Relaxed structures from a DFT study of Ge at the coincidence interface of Cu(111) with N-terminated TiN(111)

They can include metastable forms and reference structures, such as a clean host or a free molecule. Learned potentials proposed many of the starting structures, and made any amorphous part.

A slab (Cu83GeN36Ti27), relaxed in r2SCAN with the first 30 atoms held:
147
Lattice="7.5849 4.3791 0 -7.5849 4.3791 0 0 0 34.14" pbc="T T F"
Ti -0.851 1.46 12.562
Ti -3.37 2.925 12.562
Ti 1.687 2.925 12.562
Ti -5.908 4.39 12.562
Ti -0.851 4.39 12.562
Ti 4.206 4.39 12.562
Ti -3.38 5.839 12.562
Ti 1.677 5.839 12.562
Ti -0.842 7.304 12.562
N -5.062 2.925 13.506
N -0.005 2.925 13.506
N 5.052 2.925 13.506
N -0.005 0.006 13.638
N -2.534 1.465 13.649
N 2.523 1.465 13.649
N -2.534 4.385 13.638
N 2.523 4.385 13.638
N -0.005 5.844 13.649
Cu -1.256 0.756 15.253
Cu -2.558 2.927 15.253
Cu 2.499 2.927 15.253
Cu -6.316 5.093 15.253
Cu -3.784 5.134 15.253
Cu -1.259 5.093 15.253
Cu 1.273 5.135 15.253
Cu 3.798 5.093 15.253
Cu -0.029 7.306 15.253
Cu -5.062 2.925 15.401
Cu -0.005 2.925 15.401
Cu 5.052 2.925 15.401
N -0.005 0.006 6.501
N -2.533 1.465 6.502
N 2.523 1.465 6.501
N -5.062 2.925 6.501
N -0.005 2.925 6.501
N 5.051 2.925 6.501
N -2.533 4.385 6.502
N 2.523 4.385 6.502
N -0.005 5.845 6.502
Ti 0.838 1.466 7.309
Ti -1.691 2.925 7.309
Ti 3.366 2.925 7.309
Ti -4.219 4.385 7.309
Ti 0.838 4.385 7.309
Ti 5.894 4.385 7.309
Ti -1.691 5.845 7.309
Ti 3.366 5.845 7.309
Ti 0.838 7.304 7.309
N -0.848 1.464 8.846
N -3.375 2.925 8.846
N 1.681 2.925 8.846
N -5.905 4.385 8.846
N -0.848 4.385 8.846
N 4.208 4.385 8.846
N -3.376 5.844 8.846
N 1.68 5.844 8.846
N -0.847 7.304 8.846
Ti -0.005 0.004 9.992
Ti -2.533 1.464 9.992
Ti 2.523 1.464 9.992
Ti -5.061 2.924 9.993
Ti -0.005 2.924 9.994
Ti 5.052 2.924 9.994
Ti -2.533 4.384 9.992
Ti 2.524 4.384 9.992
Ti -0.004 5.843 9.992
N 0.838 1.465 11.237
N -1.69 2.924 11.236
N 3.366 2.924 11.236
N -4.219 4.384 11.236
N 0.838 4.384 11.236
N 5.894 4.384 11.237
N -1.69 5.844 11.237
N 3.366 5.844 11.237
N 0.838 7.303 11.236
Cu -0.003 0.005 17.309
Cu -2.533 4.386 17.309
Cu 2.524 4.385 17.307
Cu -1.281 2.196 17.354
Cu 1.265 2.184 17.353
Cu 3.775 2.197 17.354
Cu -5.054 4.396 17.355
Cu 0.002 4.397 17.353
Cu 5.059 4.397 17.353
Cu -1.264 6.564 17.355
Cu 1.247 6.575 17.355
Cu 3.794 6.564 17.353
Cu -2.53 1.468 19.424
Cu -0.004 1.462 19.407
Cu 2.524 1.466 19.422
Cu -6.328 3.658 19.409
Cu -3.79 3.657 19.407
Cu -1.271 3.66 19.407
Cu 1.266 3.658 19.401
Cu 3.787 3.661 19.408
Cu 6.322 3.659 19.407
Cu -2.535 5.842 19.409
Cu -0.005 5.846 19.422
Cu 2.525 5.842 19.408
Cu -1.259 0.739 21.482
Cu 1.265 0.734 21.481
Cu -5.052 2.929 21.473
Cu -2.526 2.933 21.482
Cu 0.003 2.93 21.466
Cu 2.531 2.93 21.475
Cu 5.059 2.932 21.473
Cu -3.792 5.119 21.48
Cu -1.268 5.122 21.481
Cu 1.267 5.12 21.475
Cu 3.798 5.121 21.483
Cu 0.001 7.308 21.48
Cu -3.791 2.2 23.55
Cu -1.274 2.194 23.54
Cu 1.262 2.184 23.527
Cu 3.8 2.193 23.539
Cu -0.014 4.394 23.528
Cu 2.539 4.395 23.529
Cu 1.263 6.588 23.539
Cu -0.003 0.005 23.553
Cu -5.057 4.383 23.551
Cu -2.534 4.388 23.553
Cu 5.059 4.39 23.55
Cu -1.269 6.581 23.551
Cu -2.529 1.469 25.621
Cu -0.007 1.454 25.618
Cu -6.32 3.66 25.622
Cu -3.792 3.66 25.62
Cu -1.281 3.661 25.618
Ge 1.263 3.658 25.618
Cu 3.81 3.66 25.617
Cu 6.321 3.659 25.62
Cu -5.049 5.834 25.615
Cu -2.528 5.85 25.622
Cu -0.009 5.862 25.615
Cu 2.538 5.863 25.617
Cu -1.265 0.741 27.669
Cu 1.265 0.735 27.686
Cu -5.057 2.93 27.668
Cu -2.528 2.928 27.669
Cu -0.009 2.925 27.703
Cu 2.538 2.924 27.702
Cu 5.056 2.929 27.668
Cu -3.791 5.119 27.667
Cu -1.268 5.123 27.686
Cu 1.264 5.131 27.702
Cu 3.796 5.122 27.689
Cu 0 7.311 27.667

A slab (Cu83GeN36Ti27), relaxed in r2SCAN with the first 30 atoms held:
147
Lattice="7.5849 4.3791 0 -7.5849 4.3791 0 0 0 34.14" pbc="T T F"
Ti -0.851 1.46 12.562
Ti -3.37 2.925 12.562
Ti 1.687 2.925 12.562
Ti -5.908 4.39 12.562
Ti -0.851 4.39 12.562
Ti 4.206 4.39 12.562
Ti -3.38 5.839 12.562
Ti 1.677 5.839 12.562
Ti -0.842 7.304 12.562
N -5.062 2.925 13.506
N -0.005 2.925 13.506
N 5.052 2.925 13.506
N -0.005 0.006 13.638
N -2.534 1.465 13.649
N 2.523 1.465 13.649
N -2.534 4.385 13.638
N 2.523 4.385 13.638
N -0.005 5.844 13.649
Cu -1.256 0.756 15.253
Cu -2.558 2.927 15.253
Cu 2.499 2.927 15.253
Cu -6.316 5.093 15.253
Cu -3.784 5.134 15.253
Cu -1.259 5.093 15.253
Cu 1.273 5.135 15.253
Cu 3.798 5.093 15.253
Cu -0.029 7.306 15.253
Cu -5.062 2.925 15.401
Cu -0.005 2.925 15.401
Cu 5.052 2.925 15.401
N -0.005 0.006 6.5
N -2.533 1.465 6.501
N 2.523 1.466 6.5
N -5.062 2.925 6.501
N -0.006 2.925 6.5
N 5.051 2.925 6.501
N -2.534 4.385 6.501
N 2.523 4.385 6.5
N -0.005 5.845 6.5
Ti 0.837 1.466 7.308
Ti -1.69 2.925 7.309
Ti 3.366 2.925 7.309
Ti -4.219 4.385 7.308
Ti 0.837 4.385 7.308
Ti 5.894 4.385 7.308
Ti -1.691 5.845 7.308
Ti 3.366 5.845 7.308
Ti 0.838 7.304 7.309
N -0.848 1.464 8.845
N -3.375 2.925 8.845
N 1.681 2.925 8.846
N -5.905 4.385 8.846
N -0.848 4.385 8.846
N 4.209 4.385 8.846
N -3.376 5.843 8.846
N 1.68 5.843 8.846
N -0.847 7.304 8.846
Ti -0.005 0.004 9.991
Ti -2.533 1.464 9.992
Ti 2.524 1.464 9.992
Ti -5.061 2.924 9.993
Ti -0.005 2.924 9.993
Ti 5.052 2.924 9.993
Ti -2.533 4.384 9.992
Ti 2.524 4.384 9.991
Ti -0.004 5.843 9.992
N 0.838 1.465 11.236
N -1.69 2.925 11.236
N 3.366 2.924 11.236
N -4.219 4.384 11.236
N 0.838 4.384 11.236
N 5.894 4.384 11.236
N -1.69 5.844 11.236
N 3.366 5.844 11.236
N 0.838 7.304 11.236
Cu -0.004 0.003 17.308
Cu -2.534 4.383 17.307
Cu 2.523 4.383 17.309
Cu -1.281 2.195 17.354
Cu 1.265 2.182 17.355
Cu 3.775 2.194 17.355
Cu -5.054 4.393 17.355
Cu 0.001 4.395 17.354
Cu 5.06 4.395 17.355
Cu -1.264 6.562 17.353
Cu 1.246 6.573 17.353
Cu 3.794 6.561 17.353
Cu -2.533 1.464 19.424
Cu -0.008 1.457 19.408
Cu 2.523 1.46 19.421
Cu -3.792 3.651 19.409
Cu -1.275 3.655 19.409
Cu 1.262 3.654 19.406
Cu 3.785 3.655 19.407
Cu 6.322 3.654 19.409
Cu -2.534 5.836 19.408
Cu -0.007 5.843 19.424
Cu 2.522 5.837 19.408
Cu 1.255 8.032 19.409
Cu -1.265 0.732 21.484
Cu 1.26 0.729 21.478
Cu -5.059 2.921 21.475
Cu -2.531 2.923 21.485
Cu -0.004 2.923 21.469
Cu 2.526 2.923 21.472
Cu 5.057 2.923 21.47
Cu -3.794 5.109 21.478
Cu -1.268 5.111 21.485
Cu 1.26 5.113 21.478
Cu 3.791 5.112 21.479
Cu -0.003 7.302 21.485
Cu -1.269 2.191 23.549
Cu 1.258 2.19 23.531
Cu 3.79 2.19 23.532
Cu -5.062 4.38 23.548
Cu -0.004 4.378 23.548
Cu 2.523 4.38 23.533
Cu 5.051 4.378 23.549
Cu -1.269 6.569 23.549
Cu 1.259 6.569 23.549
Cu 3.787 6.569 23.549
Cu -2.534 4.379 23.55
Cu 7.58 4.378 23.55
Cu -0.003 1.46 25.6
Cu 2.527 1.474 25.599
Cu -1.26 3.648 25.612
Cu 1.273 3.644 25.6
Cu 3.78 3.644 25.599
Cu 6.313 3.648 25.612
Cu -6.322 3.658 25.612
Cu -3.795 3.657 25.613
Cu -2.529 5.839 25.602
Cu 0.004 5.837 25.612
Cu 2.526 5.841 25.602
Cu 5.049 5.837 25.61
Cu -5.058 2.921 27.644
Cu -2.531 2.921 27.648
Cu -1.266 5.11 27.644
Cu 6.318 5.109 27.642
Cu -0.002 7.299 27.648
Cu 1.261 0.729 27.661
Cu -0.004 2.919 27.662
Cu -3.793 5.11 27.665
Cu 1.262 5.112 27.666
Cu 3.79 5.112 27.662
Cu -2.529 7.297 27.662
Ge 2.527 2.922 27.867
